Relaxed structures: F-43m ErNiSb(110) on P4/nmm BiOF(001)

3 cells of ErNiSb(110) on 6 of BiOF(001), with [1-1-2] along [100]; the film is strained by +3.3% and −2.6% in the plane and −0.3% along its normal. The learned potential PET-MAD placed the film on the substrate, for up to three pairs of terminations. DFT then relaxed up to 6 Å on each side of the interface, with the rest of the substrate held and the rest of the film rigid, and the same atoms of each slab alone.

The interface (36 Bi, 30 Er, 36 F, 30 Ni, 36 O and 30 Sb atoms), relaxed in r2SCAN+rVV10:
198
Lattice="7.4578 0 0 0 11.1867 0 0 0 53.76" pbc="T T F"
F 2.001 0.173 7.264
F 5.73 0.173 7.264
F 2.001 3.902 7.264
F 5.73 3.902 7.264
F 2.001 7.631 7.264
F 5.73 7.631 7.264
Bi 3.627 1.746 8.088
Bi 7.356 1.746 8.088
Bi 3.627 5.475 8.088
Bi 7.356 5.475 8.088
Bi 3.627 9.204 8.088
Bi 7.356 9.204 8.088
O 1.844 1.847 9.396
O 5.573 1.847 9.396
O 3.713 3.707 9.395
O 7.442 3.707 9.395
O 1.844 5.576 9.396
O 5.573 5.576 9.396
O 3.713 7.436 9.395
O 7.442 7.436 9.395
O 1.844 9.305 9.396
O 5.573 9.305 9.396
O 3.713 11.164 9.395
O 7.442 11.164 9.395
Bi 1.819 3.669 10.684
Bi 5.548 3.669 10.684
Bi 1.819 7.398 10.684
Bi 5.548 7.398 10.684
Bi 1.819 11.127 10.684
Bi 5.548 11.127 10.684
F 0.049 1.937 11.557
F 3.778 1.937 11.557
F 0.049 5.666 11.557
F 3.778 5.666 11.557
F 0.049 9.395 11.557
F 3.778 9.395 11.557
F 1.864 0 13.437
F 5.593 0 13.437
F 1.864 3.729 13.437
F 5.593 3.729 13.437
F 1.864 7.458 13.437
F 5.593 7.458 13.437
Bi 0 1.864 14.287
Bi 3.729 1.864 14.287
Bi 0 5.593 14.287
Bi 3.729 5.593 14.287
Bi 0 9.322 14.287
Bi 3.729 9.322 14.287
O 0 0 15.584
O 3.729 0 15.584
O 1.864 1.864 15.584
O 5.593 1.864 15.584
O 0 3.729 15.584
O 3.729 3.729 15.584
O 1.864 5.593 15.584
O 5.593 5.593 15.584
O 0 7.458 15.584
O 3.729 7.458 15.584
O 1.864 9.322 15.584
O 5.593 9.322 15.584
Bi 1.864 0 16.882
Bi 5.593 0 16.882
Bi 1.864 3.729 16.882
Bi 5.593 3.729 16.882
Bi 1.864 7.458 16.882
Bi 5.593 7.458 16.882
F 0 1.864 17.732
F 3.729 1.864 17.732
F 0 5.593 17.732
F 3.729 5.593 17.732
F 0 9.322 17.732
F 3.729 9.322 17.732
F 1.844 0.247 19.605
F 5.833 0.249 19.578
F 2.003 3.498 19.571
F 5.62 3.486 19.55
F 1.866 7.512 19.571
F 5.768 7.564 19.642
Bi 0.068 1.85 20.314
Bi 3.771 1.939 20.371
Bi 3.817 5.644 20.505
Bi 0.021 5.735 20.505
Bi 0.048 9.268 20.506
Bi 3.846 9.284 20.558
O 5.674 1.911 21.727
O 0.094 3.788 21.741
O 5.653 5.526 21.65
O 3.712 7.465 21.71
O 5.686 9.483 21.689
O 0.139 0.027 21.785
O 3.784 0.052 21.833
O 1.952 1.908 21.762
O 3.774 3.733 21.768
O 1.943 5.536 21.803
O 0.176 7.495 21.791
O 1.985 9.391 21.909
Bi 5.708 0.09 22.938
Bi 5.709 3.764 22.919
Bi 1.928 0.121 23.034
Bi 1.838 3.661 23.02
Bi 1.955 7.441 22.972
F 0.113 2.059 23.802
F 4.025 1.853 24.229
F 0.069 5.209 24.468
F 1.333 9.27 24.583
Bi 5.466 8.357 24.694
F 5.594 3.486 25.812
F 3.157 10.99 25.788
Er 4.301 1.668 26.336
Er 6.763 5.276 26.43
Er 1.864 9.316 26.611
Sb 6.708 10.965 26.756
Sb 1.815 3.386 26.915
Sb 4.188 7.075 26.935
Ni 6.633 8.255 26.904
Ni 1.608 0.853 27.028
Ni 4.053 4.543 27.006
Ni 5.361 0.729 28.947
Ni 0.375 4.441 28.922
Sb 0.416 7.257 28.897
Er 0.379 1.696 29.037
Sb 5.361 3.512 28.996
Ni 2.9 8.198 28.963
Er 5.41 9.164 28.982
Sb 2.918 11.02 29.022
Er 2.849 5.411 29.071
Ni 1.665 0.708 31.209
Er 4.158 1.683 31.185
Sb 1.645 3.519 31.214
Ni 4.152 4.432 31.206
Er 6.644 5.42 31.151
Sb 4.147 7.272 31.191
Ni 6.631 8.182 31.181
Er 1.662 9.13 31.162
Sb 6.622 10.985 31.197
Ni 5.383 0.715 33.383
Er 0.42 1.686 33.383
Sb 5.381 3.53 33.382
Ni 0.411 4.444 33.383
Er 2.906 5.415 33.383
Sb 0.409 7.259 33.382
Ni 2.897 8.173 33.383
Er 5.392 9.144 33.383
Sb 2.895 10.988 33.382
Ni 1.654 0.715 35.587
Er 4.149 1.686 35.587
Sb 1.652 3.53 35.586
Ni 4.139 4.444 35.587
Er 6.635 5.415 35.587
Sb 4.138 7.259 35.586
Ni 6.625 8.173 35.587
Er 1.663 9.144 35.587
Sb 6.624 10.988 35.586
Ni 5.383 0.715 37.791
Er 0.42 1.686 37.791
Sb 5.381 3.53 37.79
Ni 0.411 4.444 37.791
Er 2.906 5.415 37.791
Sb 0.409 7.259 37.79
Ni 2.897 8.173 37.791
Er 5.392 9.144 37.791
Sb 2.895 10.988 37.79
Ni 1.654 0.715 39.994
Er 4.149 1.686 39.995
Sb 1.652 3.53 39.993
Ni 4.139 4.444 39.994
Er 6.635 5.415 39.995
Sb 4.138 7.259 39.993
Ni 6.625 8.173 39.994
Er 1.663 9.144 39.995
Sb 6.624 10.988 39.993
Ni 5.383 0.715 42.198
Er 0.42 1.686 42.198
Sb 5.381 3.53 42.197
Ni 0.411 4.444 42.198
Er 2.906 5.415 42.198
Sb 0.409 7.259 42.197
Ni 2.897 8.173 42.198
Er 5.392 9.144 42.198
Sb 2.895 10.988 42.197
Ni 1.633 0.731 44.432
Er 4.149 1.69 44.428
Sb 1.656 3.524 44.45
Ni 4.12 4.46 44.432
Er 6.635 5.419 44.428
Sb 4.141 7.253 44.45
Ni 6.605 8.189 44.432
Er 1.663 9.148 44.428
Sb 6.628 10.982 44.45
Ni 5.325 0.77 46.502
Ni 0.354 4.499 46.502
Ni 2.84 8.228 46.502
Er 0.466 1.662 46.685
Sb 5.404 3.468 46.745
Er 2.951 5.391 46.685
Sb 0.432 7.197 46.745
Er 5.437 9.12 46.685
Sb 2.918 10.926 46.745

The strained slab of F-43m ErNiSb(110) alone (30 Er, 30 Ni and 30 Sb atoms), relaxed in r2SCAN+rVV10:
90
Lattice="7.4578 0 0 0 11.1867 0 0 0 33.6" pbc="T T F"
Sb 1.708 3.632 6.812
Sb 4.194 7.361 6.812
Sb 6.68 11.089 6.812
Er 4.211 1.812 6.941
Er 6.697 5.541 6.941
Er 1.725 9.27 6.941
Ni 1.681 0.87 7.097
Ni 4.167 4.599 7.097
Ni 6.653 8.327 7.097
Ni 5.413 0.904 9.111
Er 0.496 1.827 9.095
Sb 5.464 3.654 9.095
Ni 0.442 4.633 9.111
Er 2.982 5.556 9.095
Sb 0.492 7.383 9.095
Ni 2.928 8.362 9.111
Er 5.468 9.285 9.095
Sb 2.978 11.111 9.095
Ni 1.73 0.846 11.311
Er 4.212 1.826 11.306
Sb 1.718 3.675 11.305
Ni 4.216 4.575 11.311
Er 6.698 5.555 11.306
Sb 4.204 7.404 11.305
Ni 6.702 8.304 11.311
Er 1.726 9.284 11.306
Sb 6.69 11.133 11.305
Ni 5.456 0.853 13.505
Er 0.494 1.824 13.505
Sb 5.455 3.668 13.504
Ni 0.484 4.582 13.505
Er 2.98 5.553 13.505
Sb 0.483 7.397 13.504
Ni 2.97 8.311 13.505
Er 5.466 9.282 13.505
Sb 2.969 11.126 13.504
Ni 1.727 0.853 15.709
Er 4.223 1.824 15.709
Sb 1.726 3.668 15.708
Ni 4.213 4.582 15.709
Er 6.709 5.553 15.709
Sb 4.212 7.397 15.708
Ni 6.699 8.311 15.709
Er 1.737 9.282 15.709
Sb 6.698 11.126 15.708
Ni 5.456 0.853 17.912
Er 0.494 1.824 17.913
Sb 5.455 3.668 17.911
Ni 0.484 4.582 17.912
Er 2.98 5.553 17.913
Sb 0.483 7.397 17.911
Ni 2.97 8.311 17.912
Er 5.466 9.282 17.913
Sb 2.969 11.126 17.911
Ni 1.727 0.853 20.116
Er 4.223 1.824 20.116
Sb 1.726 3.668 20.115
Ni 4.213 4.582 20.116
Er 6.709 5.553 20.116
Sb 4.212 7.397 20.115
Ni 6.699 8.311 20.116
Er 1.737 9.282 20.116
Sb 6.698 11.126 20.115
Ni 5.456 0.853 22.32
Er 0.494 1.824 22.32
Sb 5.455 3.668 22.319
Ni 0.484 4.582 22.32
Er 2.98 5.553 22.32
Sb 0.483 7.397 22.319
Ni 2.97 8.311 22.32
Er 5.466 9.282 22.32
Sb 2.969 11.126 22.319
Er 4.223 1.828 24.549
Er 6.709 5.557 24.549
Er 1.737 9.286 24.549
Ni 1.707 0.869 24.553
Sb 1.729 3.662 24.572
Ni 4.193 4.598 24.553
Sb 4.215 7.391 24.572
Ni 6.679 8.327 24.553
Sb 6.701 11.12 24.572
Ni 5.399 0.908 26.623
Ni 0.427 4.637 26.623
Ni 2.913 8.366 26.623
Er 0.539 1.8 26.807
Er 3.025 5.529 26.807
Er 5.511 9.258 26.807
Sb 5.477 3.607 26.866
Sb 0.505 7.335 26.866
Sb 2.991 11.064 26.866
